Relaxed point defects in KNaPrNbO5 (P4/nmm)

Each is one defect in a periodic cell, named by the atoms that it adds and removes. Nearby atoms may have rearranged, and its site needn't be the most stable one. Unless it was free, the lattice is the bulk crystal's, which may come from another functional.

Pr in place of one K atom (K7Na8Nb8O40Pr9, charge +1, atomic moments summing to 0.7 μB), loosely relaxed in r2SCAN:
72
Lattice="-11.532 0 0 0 -11.532 0 -5.766 -5.766 8.2605" pbc="T T T"
K -10.093 -1.439 0.06
K -4.344 -1.444 0.076
O -1.447 -7.356 0.226
O -7.209 -7.148 0.243
K -1.45 -4.337 0.165
O -1.452 -1.316 0.234
O -7.216 -1.048 0.285
Pr -7.212 -10.25 0.773
Na -10.224 -10.079 1.99
Na -4.208 -10.074 1.991
Na -4.37 -4.351 2
Na -10.062 -4.346 1.999
Nb -12.984 -12.934 2.084
Nb -1.45 -7.253 2.075
Nb -7.215 -7.169 2.102
Nb -7.221 -1.581 2.201
O -8.559 -11.547 2.471
O -5.885 -11.532 2.459
O -8.507 -8.63 2.476
O -5.919 -8.624 2.488
O -11.64 -5.898 2.563
O -2.792 -5.899 2.561
O -11.638 -2.756 2.571
O -2.796 -2.757 2.572
O -11.652 -11.629 2.772
O -2.784 -11.628 2.77
O -11.651 -8.554 2.774
O -2.779 -8.553 2.776
O -8.548 -5.912 2.829
O -5.886 -5.908 2.834
O -8.582 -2.823 2.822
O -5.848 -2.817 2.807
Pr -12.983 -4.318 3.965
Pr -10.1 -12.959 4.128
Pr -4.336 -12.962 4.128
Pr -10.126 -7.218 4.132
Pr -4.311 -7.221 4.132
Pr -7.217 -10.193 4.201
Pr -12.982 -10.091 4.18
Pr -7.217 -4.348 4.297
O -14.505 -14.519 5.407
O -11.465 -14.52 5.406
O -14.499 -5.655 5.387
O -11.47 -5.654 5.387
O -8.774 -11.439 5.54
O -5.66 -11.439 5.536
O -8.766 -8.775 5.453
O -5.672 -8.776 5.461
O -14.535 -11.422 5.638
O -11.431 -11.422 5.639
O -5.604 -14.554 5.743
O -14.527 -8.737 5.652
O -11.441 -8.738 5.655
O -8.833 -5.654 5.739
O -5.606 -5.658 5.748
O -8.834 -14.55 5.754
Na -12.984 -13.029 6.247
Na -7.217 -12.982 6.247
Nb -10.094 -10.076 6.165
Nb -4.34 -10.078 6.165
Nb -15.715 -4.332 6.167
Nb -10.254 -4.329 6.166
Na -7.222 -7.255 6.267
Na -12.983 -7.123 6.294
O -15.332 -15.864 8.024
O -10.642 -15.859 8.023
K -7.219 -15.872 7.975
O -15.914 -10.07 8.015
K -12.985 -10.095 8.018
O -10.047 -10.067 8.015
K -15.876 -12.956 8.219
K -10.079 -12.95 8.207

One interstitial Pr atom (K8Na8Nb8O40Pr9, charge +3), loosely relaxed in r2SCAN:
73
Lattice="-11.532 0 0 0 -11.532 0 -5.766 -5.766 8.2605" pbc="T T T"
K -1.667 -10.356 0.014
K -1.387 -4.429 0.137
K -10.06 -1.578 0.052
K -4.314 -1.462 0.149
O -6.829 -6.899 0.256
O -1.412 -1.553 0.35
Na -11.159 -8.218 0.428
O -1.604 -7.286 0.354
O -7.154 -1.49 0.354
O -8.853 -8.2 1.725
Na -4.324 -4.358 1.948
Na -4.379 -10.107 2.079
Nb -7.185 -7.136 2.064
Na -10.056 -4.382 2.065
Nb -12.953 -13.052 2.2
Nb -1.641 -7.209 2.211
Nb -7.119 -1.57 2.196
Pr -9.933 -10.11 2.269
O -11.739 -8.612 2.665
O -11.755 -5.932 2.731
O -11.587 -11.69 2.806
O -8.447 -11.718 2.839
O -5.807 -11.744 2.826
O -2.726 -11.677 2.753
O -6.162 -8.606 2.812
O -5.849 -5.886 2.826
O -2.888 -5.873 2.788
O -5.813 -2.87 2.792
O -11.607 -2.824 2.819
O -8.5 -2.82 2.807
O -2.753 -2.821 2.81
O -2.886 -8.57 2.861
O -8.498 -5.886 2.891
Pr -10.195 -7.093 4.134
Pr -4.26 -13.037 4.222
Pr -13.054 -10.093 4.226
Pr -4.424 -7.214 4.235
Pr -7.186 -4.401 4.236
Pr -12.994 -4.349 4.234
Pr -10.032 -13.154 4.271
Pr -7.008 -10.33 4.334
O -9.074 -9.162 4.534
O -11.381 -11.456 5.61
O -14.461 -11.412 5.624
O -11.439 -8.744 5.62
O -14.567 -5.701 5.636
O -11.469 -5.687 5.606
O -11.4 -14.579 5.666
O -8.734 -14.647 5.695
O -5.615 -14.557 5.723
O -8.676 -11.502 5.72
O -5.699 -8.822 5.708
O -14.532 -8.738 5.675
O -8.801 -5.815 5.739
O -5.691 -5.695 5.709
O -14.492 -14.568 5.772
O -5.556 -11.527 5.759
Nb -10.083 -10.127 6.036
Na -12.812 -12.997 6.259
Nb -15.81 -10.076 6.268
Nb -15.866 -4.392 6.273
Nb -10.101 -4.422 6.265
Na -7.201 -13.057 6.365
Na -12.975 -7.21 6.358
Na -7.181 -7.25 6.371
K -15.056 -12.69 7.784
O -9.873 -9.885 7.872
O -10.15 -15.937 8.112
K -10.014 -12.938 8.069
O -15.745 -10.09 8.109
K -12.788 -9.967 8.145
O -15.973 -15.969 8.172
K -12.885 -15.834 8.257

One interstitial Pr atom (K8Na8Nb8O40Pr9, charge +1), loosely relaxed in r2SCAN:
73
Lattice="-11.532 0 0 0 -11.532 0 -5.766 -5.766 8.2605" pbc="T T T"
K -7.226 -4.32 0.11
K -1.46 -4.346 0.09
O -1.454 -7.346 0.236
O -7.222 -7.154 0.186
O -1.454 -1.336 0.23
O -7.213 -1.214 0.315
Pr -7.219 -10.407 1.448
Na -10.252 -10.092 2.023
Na -4.192 -10.09 2.026
Na -10.081 -4.353 2.027
Na -4.369 -4.355 2.029
Nb -1.456 -12.938 2.079
Nb -7.221 -7.296 2.052
Nb -1.455 -7.254 2.08
Nb -7.22 -13.05 2.211
O -11.649 -5.895 2.595
O -2.795 -5.893 2.59
O -11.648 -2.764 2.601
O -2.796 -2.766 2.596
O -11.659 -11.635 2.739
O -2.784 -11.636 2.74
O -8.543 -8.683 2.704
O -5.892 -8.68 2.694
O -11.654 -8.549 2.747
O -2.786 -8.549 2.75
O -8.561 -5.971 2.722
O -5.886 -5.969 2.728
O -8.598 -2.82 2.73
O -5.849 -2.823 2.736
O -8.581 -11.591 2.899
O -5.863 -11.59 2.901
Pr -12.989 -4.332 3.906
Pr -10.111 -12.964 4.141
Pr -4.336 -12.964 4.143
Pr -10.108 -7.235 4.13
Pr -4.336 -7.234 4.129
Pr -7.222 -4.404 4.125
Pr -12.987 -10.07 4.17
Pr -7.224 -10.11 4.554
O -14.565 -14.506 5.431
O -11.409 -14.507 5.435
O -14.531 -5.618 5.447
O -11.447 -5.617 5.449
O -8.754 -14.547 5.597
O -5.688 -14.547 5.597
O -14.539 -11.402 5.576
O -11.439 -11.401 5.574
O -14.518 -8.727 5.617
O -11.461 -8.727 5.616
O -8.774 -5.679 5.612
O -5.67 -5.677 5.615
O -8.798 -8.729 5.684
O -5.647 -8.729 5.677
O -8.785 -11.432 5.789
O -5.663 -11.433 5.787
Nb -10.098 -4.329 6.124
Nb -4.345 -4.328 6.123
Na -12.988 -12.844 6.18
Nb -15.813 -10.072 6.242
Nb -10.165 -10.072 6.244
Na -7.223 -13.03 6.29
Na -12.987 -7.153 6.299
Na -7.218 -7.187 6.298
K -12.991 -15.41 7.089
O -15.648 -15.85 7.993
O -10.321 -15.846 7.994
K -7.227 -15.872 8.109
O -15.761 -10.057 8.085
O -10.225 -10.06 8.086
K -15.898 -12.93 8.249
K -10.075 -12.932 8.249
K -15.875 -7.224 8.251
K -10.097 -7.229 8.257

One interstitial Pr atom (K8Na8Nb8O40Pr9, charge -1), loosely relaxed in r2SCAN:
73
Lattice="-11.532 0 0 0 -11.532 0 -5.766 -5.766 8.2605" pbc="T T T"
K -1.447 -4.354 0.005
K -10.039 -1.453 0.081
K -4.364 -1.463 0.103
O -1.445 -7.355 0.211
O -7.213 -7.148 0.165
K -7.212 -4.323 0.216
O -1.436 -1.354 0.228
O -7.212 -1.127 0.331
Pr -7.204 -10.372 1.464
Na -10.235 -10.095 2.014
Na -4.181 -10.093 2.02
Nb -7.21 -7.313 2.043
Na -10.075 -4.378 2.035
Na -4.345 -4.379 2.042
Nb -12.97 -12.955 2.084
Nb -1.442 -7.27 2.061
Nb -7.209 -13.062 2.298
O -11.638 -5.91 2.568
O -2.778 -5.908 2.573
O -11.631 -2.787 2.588
O -2.783 -2.787 2.579
O -11.64 -11.652 2.729
O -2.772 -11.651 2.722
O -8.539 -8.688 2.745
O -5.873 -8.681 2.74
O -11.643 -8.562 2.722
O -2.773 -8.562 2.724
O -8.561 -5.956 2.711
O -5.852 -5.962 2.703
O -8.602 -2.866 2.711
O -5.816 -2.863 2.707
O -8.648 -11.566 2.788
O -5.774 -11.568 2.793
Pr -12.978 -4.344 3.887
Pr -10.065 -7.251 4.121
Pr -4.35 -7.25 4.122
Pr -7.207 -4.383 4.117
Pr -10.021 -12.975 4.161
Pr -4.393 -12.977 4.161
Pr -12.975 -10.097 4.158
Pr -7.211 -10.208 4.513
O -14.548 -14.52 5.44
O -11.398 -14.524 5.443
O -14.507 -5.653 5.434
O -11.445 -5.65 5.424
O -14.51 -11.416 5.566
O -11.44 -11.415 5.568
O -14.493 -8.735 5.589
O -11.457 -8.737 5.589
O -8.761 -5.713 5.633
O -5.668 -5.711 5.635
O -8.739 -14.58 5.665
O -5.678 -14.572 5.653
O -8.788 -8.769 5.709
O -5.632 -8.771 5.703
O -5.615 -11.456 5.846
O -8.805 -11.456 5.85
Nb -10.092 -4.358 6.116
Nb -4.334 -4.355 6.108
Na -7.21 -13.037 6.235
Na -12.975 -12.894 6.161
Nb -15.781 -10.079 6.246
Nb -10.172 -10.079 6.251
Na -12.973 -7.185 6.31
Na -7.209 -7.234 6.281
K -12.984 -15.58 7.047
O -15.621 -15.876 7.988
O -10.332 -15.878 7.993
K -7.216 -15.894 8.061
O -15.71 -10.062 8.095
O -10.24 -10.064 8.1
K -15.861 -12.95 8.234
K -10.087 -12.948 8.24

One interstitial Pr atom (K8Na8Nb8O40Pr9, atomic moments summing to 0.7 μB), loosely relaxed in r2SCAN:
73
Lattice="-11.532 0 0 0 -11.532 0 -5.766 -5.766 8.2605" pbc="T T T"
K -10.069 -1.437 0.049
K -7.224 -4.307 0.145
K -1.459 -4.337 0.053
K -4.364 -1.446 0.056
O -1.454 -7.34 0.223
O -7.222 -7.147 0.171
O -1.452 -1.33 0.235
O -7.216 -1.159 0.357
Pr -7.216 -10.394 1.414
Na -10.254 -10.083 2.016
Na -4.187 -10.082 2.018
Nb -7.222 -7.294 2.043
Na -10.084 -4.364 2.033
Na -4.364 -4.367 2.035
Nb -12.986 -12.937 2.087
Nb -1.455 -7.251 2.07
Nb -7.221 -13.083 2.3
O -11.651 -5.895 2.583
O -2.793 -5.894 2.582
O -11.645 -2.766 2.594
O -2.798 -2.767 2.587
O -11.658 -11.635 2.744
O -2.783 -11.634 2.742
O -8.543 -8.683 2.709
O -5.893 -8.679 2.704
O -11.658 -8.545 2.74
O -2.784 -8.546 2.74
O -8.565 -5.961 2.737
O -5.88 -5.96 2.738
O -8.607 -2.865 2.748
O -5.839 -2.867 2.747
O -8.638 -11.563 2.792
O -5.808 -11.562 2.796
Pr -12.99 -4.328 3.901
Pr -10.056 -12.955 4.148
Pr -4.389 -12.957 4.149
Pr -10.096 -7.237 4.127
Pr -4.348 -7.237 4.127
Pr -7.224 -4.398 4.14
Pr -12.987 -10.071 4.167
Pr -7.222 -10.169 4.519
O -14.567 -14.501 5.427
O -11.408 -14.504 5.431
O -14.522 -5.624 5.435
O -11.457 -5.623 5.431
O -5.689 -14.558 5.639
O -14.532 -11.396 5.573
O -11.443 -11.395 5.572
O -14.512 -8.717 5.612
O -11.465 -8.718 5.615
O -8.781 -5.694 5.637
O -5.671 -5.693 5.639
O -8.758 -14.561 5.65
O -8.795 -8.745 5.679
O -5.65 -8.745 5.677
O -8.805 -11.439 5.81
O -5.64 -11.439 5.81
Nb -10.111 -4.338 6.122
Nb -4.34 -4.336 6.118
Na -12.985 -12.84 6.156
Nb -15.808 -10.065 6.242
Nb -10.169 -10.064 6.244
Na -7.224 -13.025 6.254
Na -7.223 -7.211 6.295
Na -12.987 -7.142 6.325
K -12.996 -15.407 7.085
O -15.638 -15.852 7.987
O -10.341 -15.85 7.991
K -7.227 -15.872 8.073
O -10.227 -10.054 8.091
O -15.749 -10.05 8.089
K -15.888 -12.931 8.241
K -10.083 -12.933 8.242

One interstitial Pr atom (K8Na8Nb8O40Pr9, charge +2, atomic moments summing to 0.6 μB), loosely relaxed in r2SCAN:
73
Lattice="-11.532 0 0 0 -11.532 0 -5.766 -5.766 8.2605" pbc="T T T"
K -1.673 -10.365 0.033
K -1.373 -4.438 0.138
K -10.071 -1.575 0.057
K -4.314 -1.465 0.143
O -6.828 -6.899 0.259
O -1.429 -1.559 0.341
Na -11.169 -8.244 0.415
O -1.587 -7.29 0.36
O -7.157 -1.493 0.355
O -8.852 -8.192 1.715
Na -4.325 -4.359 1.955
Na -4.389 -10.112 2.079
Nb -7.185 -7.14 2.069
Na -10.053 -4.385 2.063
Nb -12.959 -13.058 2.202
Nb -1.65 -7.203 2.237
Nb -7.119 -1.575 2.201
Pr -9.925 -10.095 2.297
O -11.735 -8.623 2.627
O -2.739 -11.671 2.721
O -11.748 -5.904 2.704
O -11.584 -11.692 2.761
O -8.443 -11.724 2.842
O -5.802 -11.748 2.816
O -6.169 -8.613 2.81
O -2.917 -8.573 2.825
O -5.849 -5.886 2.824
O -2.898 -5.862 2.813
O -5.813 -2.875 2.796
O -11.607 -2.835 2.797
O -8.503 -2.831 2.797
O -2.766 -2.829 2.802
O -8.498 -5.889 2.899
Pr -10.227 -7.084 4.129
Pr -4.247 -13.033 4.229
Pr -13.054 -10.083 4.201
Pr -4.414 -7.215 4.242
Pr -13.003 -4.352 4.232
Pr -7.186 -4.403 4.243
Pr -10.047 -13.151 4.259
Pr -6.995 -10.338 4.342
O -9.039 -9.128 4.557
O -11.383 -11.46 5.626
O -14.439 -11.418 5.644
O -11.426 -8.728 5.625
O -11.48 -5.68 5.624
O -11.405 -14.573 5.672
O -8.733 -14.635 5.701
O -5.618 -14.552 5.739
O -8.67 -11.5 5.71
O -5.696 -8.822 5.72
O -14.52 -8.726 5.682
O -8.808 -5.812 5.737
O -14.564 -5.709 5.669
O -5.699 -5.699 5.717
O -14.488 -14.562 5.793
O -5.549 -11.534 5.774
Nb -10.081 -10.122 6.022
Na -12.817 -12.995 6.257
Nb -15.791 -10.074 6.257
Nb -15.865 -4.392 6.274
Nb -10.105 -4.412 6.26
Na -7.199 -13.055 6.371
Na -7.193 -7.259 6.359
Na -12.972 -7.213 6.351
K -15.074 -12.68 7.794
O -9.874 -9.895 7.868
O -10.151 -15.935 8.111
K -10.002 -12.928 8.065
O -15.729 -10.088 8.106
K -12.781 -9.971 8.131
O -15.956 -15.985 8.179
K -12.895 -15.841 8.253

Na in place of one Nb atom (K8Na9Nb7O40Pr8, charge -4), loosely relaxed in r2SCAN:
72
Lattice="-11.532 0 0 0 -11.532 0 -5.766 -5.766 8.2605" pbc="T T T"
K -7.187 -10.094 0.19
K -1.464 -10.093 0.189
K -10.088 -7.185 0.188
O -7.135 -7.141 0.248
O -1.51 -7.14 0.247
K -10.087 -1.462 0.191
O -7.136 -1.514 0.249
O -1.509 -1.515 0.248
Na -10.091 -10.091 2.002
Na -4.324 -10.092 2.031
Na -10.09 -4.326 2.031
Nb -12.994 -12.997 2.109
Nb -7.185 -12.996 2.109
Nb -12.995 -7.187 2.108
Nb -7.185 -7.188 2.11
Na -4.32 -4.332 2.079
O -11.635 -11.637 2.476
O -8.546 -11.637 2.477
O -11.635 -8.546 2.48
O -8.544 -8.547 2.477
O -5.862 -11.658 2.704
O -2.787 -11.658 2.699
O -5.861 -8.528 2.701
O -2.786 -8.528 2.698
O -11.654 -5.864 2.699
O -8.524 -5.863 2.698
O -11.653 -2.788 2.701
O -8.524 -2.788 2.703
O -5.875 -5.878 2.842
O -2.77 -5.879 2.847
O -5.873 -2.776 2.835
O -2.771 -2.776 2.841
Pr -4.323 -12.951 4.156
Pr -10.091 -12.869 4.208
Pr -12.867 -10.092 4.207
Pr -7.313 -10.09 4.208
Pr -10.089 -7.316 4.207
Pr -4.325 -7.235 4.156
Pr -12.946 -4.325 4.156
Pr -7.231 -4.326 4.156
O -11.601 -11.602 5.352
O -8.58 -11.603 5.353
O -11.601 -8.581 5.353
O -8.58 -8.581 5.353
O -14.526 -14.525 5.637
O -11.422 -14.539 5.608
O -8.758 -14.539 5.607
O -5.655 -14.526 5.633
O -14.539 -11.424 5.603
O -5.643 -11.424 5.606
O -14.539 -8.759 5.602
O -5.642 -8.76 5.607
O -14.525 -5.656 5.639
O -5.656 -5.655 5.635
O -11.422 -5.643 5.601
O -8.757 -5.643 5.602
Na -10.093 -10.091 6.068
Nb -15.856 -15.857 6.216
Nb -10.09 -15.859 6.207
Nb -15.855 -10.092 6.207
Na -13 -13.002 6.262
Na -7.179 -13.003 6.262
Na -13.001 -7.182 6.261
Na -7.181 -7.181 6.262
K -10.09 -12.655 7.896
K -12.654 -10.092 7.919
K -7.529 -10.093 7.896
K -10.09 -7.53 7.919
O -15.861 -15.854 8.07
O -10.092 -15.864 8.067
O -15.851 -10.089 8.067
O -10.09 -10.094 8.227

Na in place of one Nb atom (K8Na9Nb7O40Pr8, charge -2), loosely relaxed in r2SCAN:
72
Lattice="-11.532 0 0 0 -11.532 0 -5.766 -5.766 8.2605" pbc="T T T"
K -7.235 -10.142 0.103
K -10.141 -7.23 0.091
K -4.338 -7.27 0.221
O -1.513 -7.023 0.188
K -7.261 -4.338 0.164
O -7.006 -1.521 0.185
O -7.379 -7.371 0.28
O -1.255 -1.248 0.311
Na -4.364 -4.362 1.949
Na -10.146 -10.144 2.017
Na -4.359 -10.111 1.985
Nb -1.439 -7.129 2.041
Na -10.106 -4.358 1.986
Nb -7.13 -1.442 2.036
Nb -7.263 -7.258 2.111
Nb -12.938 -12.934 2.158
O -8.599 -11.729 2.294
O -11.716 -8.586 2.327
O -2.793 -11.613 2.635
O -11.612 -2.787 2.624
O -2.753 -2.754 2.634
O -5.889 -11.639 2.704
O -8.594 -8.596 2.668
O -5.877 -8.542 2.686
O -2.821 -8.469 2.664
O -11.639 -5.881 2.7
O -8.546 -5.88 2.696
O -5.902 -5.901 2.705
O -2.792 -5.825 2.74
O -8.465 -2.826 2.662
O -5.821 -2.791 2.742
O -11.685 -11.681 3.127
Pr -9.901 -13.043 4.067
Pr -4.303 -12.945 4.107
Pr -13.04 -9.896 4.075
Pr -4.346 -7.183 4.122
Pr -12.945 -4.298 4.105
Pr -7.183 -4.343 4.121
Pr -7.285 -10.026 4.225
Pr -10.036 -7.292 4.227
O -8.612 -11.595 5.191
O -11.597 -8.618 5.219
O -14.489 -14.483 5.526
O -11.372 -14.443 5.512
O -14.442 -11.366 5.524
O -8.568 -8.566 5.526
O -8.692 -14.566 5.569
O -5.633 -14.494 5.587
O -5.592 -11.433 5.582
O -5.642 -8.762 5.608
O -14.569 -8.687 5.574
O -14.497 -5.626 5.581
O -11.437 -5.59 5.577
O -8.766 -5.64 5.613
O -5.622 -5.62 5.564
Na -10.083 -10.091 5.897
Nb -15.818 -15.814 6.154
Nb -10.096 -15.825 6.166
Na -7.201 -12.958 6.207
Nb -15.827 -10.092 6.171
Na -12.966 -7.192 6.207
Na -7.125 -7.121 6.308
Na -12.851 -12.856 6.356
O -11.293 -11.332 7.108
K -7.525 -10.086 7.833
K -10.088 -7.53 7.819
O -15.839 -15.831 8.01
O -10.117 -15.821 8.021
O -10.433 -10.446 8.02
O -15.83 -10.108 8.025
K -7.233 -15.759 8.214
K -15.76 -7.228 8.227

Na in place of one Nb atom (K8Na9Nb7O40Pr8), loosely relaxed in r2SCAN:
72
Lattice="-11.532 0 0 0 -11.532 0 -5.766 -5.766 8.2605" pbc="T T T"
K -7.262 -10.14 0.084
K -10.142 -7.256 0.065
O -1.502 -7.029 0.179
K -7.403 -4.315 0.181
O -7.018 -1.511 0.177
K -4.308 -7.452 0.302
O -7.324 -7.304 0.257
O -1.278 -1.267 0.296
Na -10.146 -10.144 2.017
Na -4.37 -10.114 1.982
Nb -1.441 -7.122 2.028
Na -10.102 -4.364 1.975
Na -4.338 -4.34 2.037
Nb -7.123 -1.447 2.026
Nb -12.934 -12.927 2.147
Nb -7.259 -7.246 2.102
O -8.555 -11.701 2.388
O -11.697 -8.553 2.399
O -2.796 -11.608 2.614
O -2.828 -8.47 2.621
O -11.609 -2.789 2.599
O -8.469 -2.83 2.617
O -2.747 -2.747 2.613
O -5.871 -11.643 2.684
O -8.591 -8.586 2.66
O -5.892 -8.55 2.688
O -11.64 -5.864 2.679
O -8.553 -5.884 2.697
O -5.896 -5.896 2.663
O -2.788 -5.823 2.717
O -5.82 -2.79 2.72
O -11.684 -11.68 3.116
Pr -9.921 -13.074 4.006
Pr -13.074 -9.914 4.014
Pr -4.311 -12.958 4.102
Pr -4.343 -7.179 4.12
Pr -12.959 -4.304 4.099
Pr -7.183 -4.34 4.117
Pr -7.281 -10.063 4.176
Pr -10.074 -7.277 4.175
O -8.707 -11.559 5.225
O -11.578 -8.687 5.239
O -8.709 -14.563 5.545
O -14.502 -14.496 5.512
O -11.381 -14.441 5.508
O -14.441 -11.374 5.525
O -5.614 -11.427 5.536
O -8.566 -8.557 5.528
O -11.432 -5.606 5.533
O -5.631 -5.626 5.531
O -5.644 -14.498 5.573
O -5.648 -8.758 5.582
O -14.569 -8.702 5.554
O -14.503 -5.636 5.565
O -8.764 -5.642 5.589
Na -10.042 -10.018 5.982
Nb -4.31 -10.106 6.14
Nb -10.109 -4.303 6.139
Nb -4.299 -4.294 6.141
Na -7.224 -12.935 6.208
Na -12.947 -7.203 6.208
Na -12.967 -12.976 6.308
Na -7.117 -7.113 6.297
O -11.21 -11.349 7.211
O -10.126 -15.877 7.996
O -15.854 -15.848 7.996
O -15.881 -10.116 7.997
O -10.515 -10.571 8.13
K -7.208 -9.979 8.113
K -9.975 -7.201 8.082
K -7.211 -15.751 8.168
K -15.757 -7.21 8.18

Na in place of one Nb atom (K8Na9Nb7O40Pr8, charge -1, atomic moments summing to 0.8 μB), loosely relaxed in r2SCAN:
72
Lattice="-11.532 0 0 0 -11.532 0 -5.766 -5.766 8.2605" pbc="T T T"
K -7.25 -10.142 0.087
K -10.15 -7.243 0.062
O -1.516 -6.993 0.186
K -7.388 -4.305 0.154
O -6.973 -1.529 0.17
O -7.33 -7.286 0.253
O -1.286 -1.271 0.3
K -4.296 -7.458 0.392
Na -10.149 -10.149 2.022
Na -4.378 -10.126 2.004
Nb -1.43 -7.115 2.037
Na -10.11 -4.371 1.993
Na -4.327 -4.346 2.044
Nb -7.112 -1.446 2.02
Nb -7.264 -7.244 2.103
Nb -12.944 -12.937 2.153
O -8.576 -11.728 2.31
O -11.712 -8.572 2.346
O -2.804 -11.62 2.625
O -8.596 -8.591 2.643
O -2.831 -8.46 2.628
O -11.619 -2.795 2.604
O -8.45 -2.842 2.608
O -2.752 -2.755 2.647
O -5.884 -11.648 2.716
O -5.887 -8.537 2.685
O -11.639 -5.872 2.712
O -8.543 -5.88 2.703
O -5.892 -5.892 2.664
O -2.789 -5.826 2.748
O -5.809 -2.796 2.731
O -11.694 -11.687 3.126
Pr -9.897 -13.07 4.01
Pr -13.072 -9.894 4.028
Pr -4.315 -12.952 4.117
Pr -4.351 -7.19 4.134
Pr -12.948 -4.305 4.116
Pr -7.187 -4.343 4.116
Pr -7.316 -10.036 4.219
Pr -10.048 -7.304 4.219
O -8.712 -11.581 5.211
O -11.611 -8.677 5.233
O -8.7 -14.565 5.538
O -14.5 -14.493 5.538
O -11.377 -14.43 5.514
O -14.431 -11.372 5.545
O -8.574 -8.56 5.528
O -5.63 -5.623 5.536
O -5.642 -14.497 5.586
O -5.607 -11.434 5.575
O -5.651 -8.766 5.605
O -14.577 -8.696 5.562
O -14.504 -5.633 5.585
O -11.434 -5.592 5.575
O -8.771 -5.635 5.608
Na -10.086 -10.042 5.906
Nb -10.094 -15.822 6.157
Nb -4.3 -15.825 6.157
Na -7.239 -12.942 6.205
Nb -4.308 -10.094 6.161
Na -12.955 -7.2 6.203
Na -12.948 -12.968 6.302
Na -7.125 -7.114 6.287
O -11.144 -11.394 7.257
K -7.3 -9.984 7.943
K -9.983 -7.284 7.91
O -15.862 -15.85 8.011
O -10.103 -15.852 8.018
O -15.863 -10.098 8.02
O -10.443 -10.548 8.081
K -7.217 -15.755 8.214
K -15.761 -7.216 8.222

Na in place of one Nb atom (K8Na9Nb7O40Pr8, charge +1, atomic moments summing to 2.5 μB), loosely relaxed in r2SCAN:
72
Lattice="-11.532 0 0 0 -11.532 0 -5.766 -5.766 8.2605" pbc="T T T"
K -7.229 -10.129 0.003
K -4.285 -7.411 0.219
O -1.416 -7.098 0.233
O -7.026 -1.506 0.163
O -7.329 -7.317 0.258
K -7.474 -4.318 0.278
O -1.234 -1.337 0.312
Na -4.384 -10.116 1.94
Na -10.125 -4.327 1.955
Na -4.315 -4.35 2.001
Nb -7.115 -1.447 2.014
Na -10.126 -10.117 2.051
Nb -7.223 -7.245 2.093
Nb -12.966 -7.122 2.079
Nb -12.901 -12.973 2.158
O -8.518 -11.674 2.453
O -2.802 -11.641 2.555
O -5.867 -8.552 2.641
O -2.835 -8.483 2.57
O -8.463 -2.802 2.617
O -2.718 -2.776 2.635
O -5.852 -11.65 2.688
O -11.676 -8.553 2.651
O -11.607 -5.869 2.712
O -5.876 -5.895 2.654
O -8.533 -5.847 2.656
O -2.755 -5.831 2.713
O -11.563 -2.774 2.687
O -5.811 -2.793 2.687
O -8.564 -8.541 2.751
O -11.695 -11.681 3.147
Pr -9.892 -13.047 4.042
Pr -13.239 -10.015 3.95
Pr -4.308 -12.98 4.115
Pr -7.237 -10.111 4.104
Pr -4.354 -7.186 4.119
Pr -10.018 -7.134 4.098
Pr -12.936 -4.29 4.143
Pr -7.155 -4.335 4.108
O -11.662 -8.609 5.01
O -8.734 -11.426 5.334
O -8.679 -14.564 5.532
O -14.489 -14.502 5.544
O -14.485 -11.399 5.515
O -5.63 -11.443 5.532
O -5.673 -8.768 5.531
O -14.576 -8.724 5.536
O -5.622 -5.632 5.535
O -5.629 -14.504 5.566
O -11.353 -14.441 5.563
O -8.723 -5.683 5.578
O -14.502 -5.634 5.557
O -11.402 -5.609 5.557
O -8.633 -8.647 5.694
Na -10.263 -10.021 5.868
Nb -4.35 -10.093 6.136
Nb -10.068 -4.304 6.144
Na -7.215 -12.94 6.235
Na -12.987 -7.176 6.19
Nb -15.826 -4.301 6.159
Na -12.965 -12.966 6.31
Na -7.082 -7.143 6.324
O -11.321 -11.298 7.242
K -7.344 -10.066 7.92
O -10.065 -15.875 7.991
O -15.862 -15.847 8.017
O -15.919 -10.088 7.986
O -10.548 -10.559 8.075
K -7.2 -15.799 8.169
K -15.879 -12.983 8.236
K -15.748 -7.208 8.195
K -9.945 -7.169 8.204

One Nb vacancy (K8Na8Nb7O40Pr8, charge -5), loosely relaxed in r2SCAN:
71
Lattice="-11.532 0 0 0 -11.532 0 -5.766 -5.766 8.2605" pbc="T T T"
O -4.32 -4.33 0.068
K -7.164 -10.091 0.232
K -1.487 -10.092 0.222
K -10.087 -7.16 0.226
K -10.087 -1.484 0.229
O -7.133 -7.132 0.256
O -1.511 -7.138 0.255
O -7.13 -1.518 0.256
O -1.514 -1.515 0.255
Na -10.091 -10.088 2.006
Na -4.324 -10.09 2.041
Na -10.089 -4.323 2.042
Nb -13.001 -13 2.116
Nb -7.178 -13.001 2.116
Nb -13 -7.179 2.116
Nb -7.178 -7.178 2.116
Na -4.321 -4.327 2.148
O -11.635 -11.632 2.465
O -8.547 -11.634 2.46
O -11.634 -8.546 2.47
O -8.545 -8.545 2.466
O -5.864 -11.653 2.711
O -2.783 -11.651 2.71
O -5.864 -8.528 2.708
O -2.782 -8.529 2.708
O -11.652 -5.864 2.706
O -8.527 -5.864 2.71
O -11.651 -2.783 2.707
O -8.526 -2.783 2.711
O -5.882 -5.883 2.89
O -2.763 -5.885 2.892
O -5.881 -2.766 2.885
O -2.764 -2.766 2.889
Pr -4.323 -12.934 4.168
Pr -10.091 -12.826 4.225
Pr -12.822 -10.087 4.228
Pr -7.352 -10.089 4.223
Pr -10.093 -7.354 4.225
Pr -4.324 -7.247 4.167
Pr -12.931 -4.324 4.166
Pr -7.245 -4.324 4.169
O -11.649 -11.647 5.342
O -8.53 -11.649 5.338
O -11.646 -8.533 5.348
O -8.532 -8.531 5.342
O -11.423 -14.541 5.618
O -8.758 -14.54 5.621
O -14.542 -11.421 5.618
O -5.638 -11.421 5.62
O -14.543 -8.756 5.617
O -5.639 -8.758 5.618
O -11.421 -5.636 5.615
O -8.757 -5.637 5.619
O -14.529 -14.525 5.656
O -5.653 -14.526 5.654
O -14.527 -5.651 5.658
O -5.653 -5.651 5.657
Nb -15.856 -15.855 6.234
Nb -10.09 -15.855 6.224
Nb -15.855 -10.089 6.226
Na -13.025 -13.024 6.278
Na -7.154 -13.023 6.278
Na -13.023 -7.154 6.277
Na -7.155 -7.155 6.278
K -10.089 -12.484 7.646
K -7.696 -10.091 7.648
K -12.478 -10.089 7.652
K -10.091 -7.704 7.652
O -15.86 -15.851 8.089
O -10.094 -15.857 8.083
O -15.855 -10.086 8.085
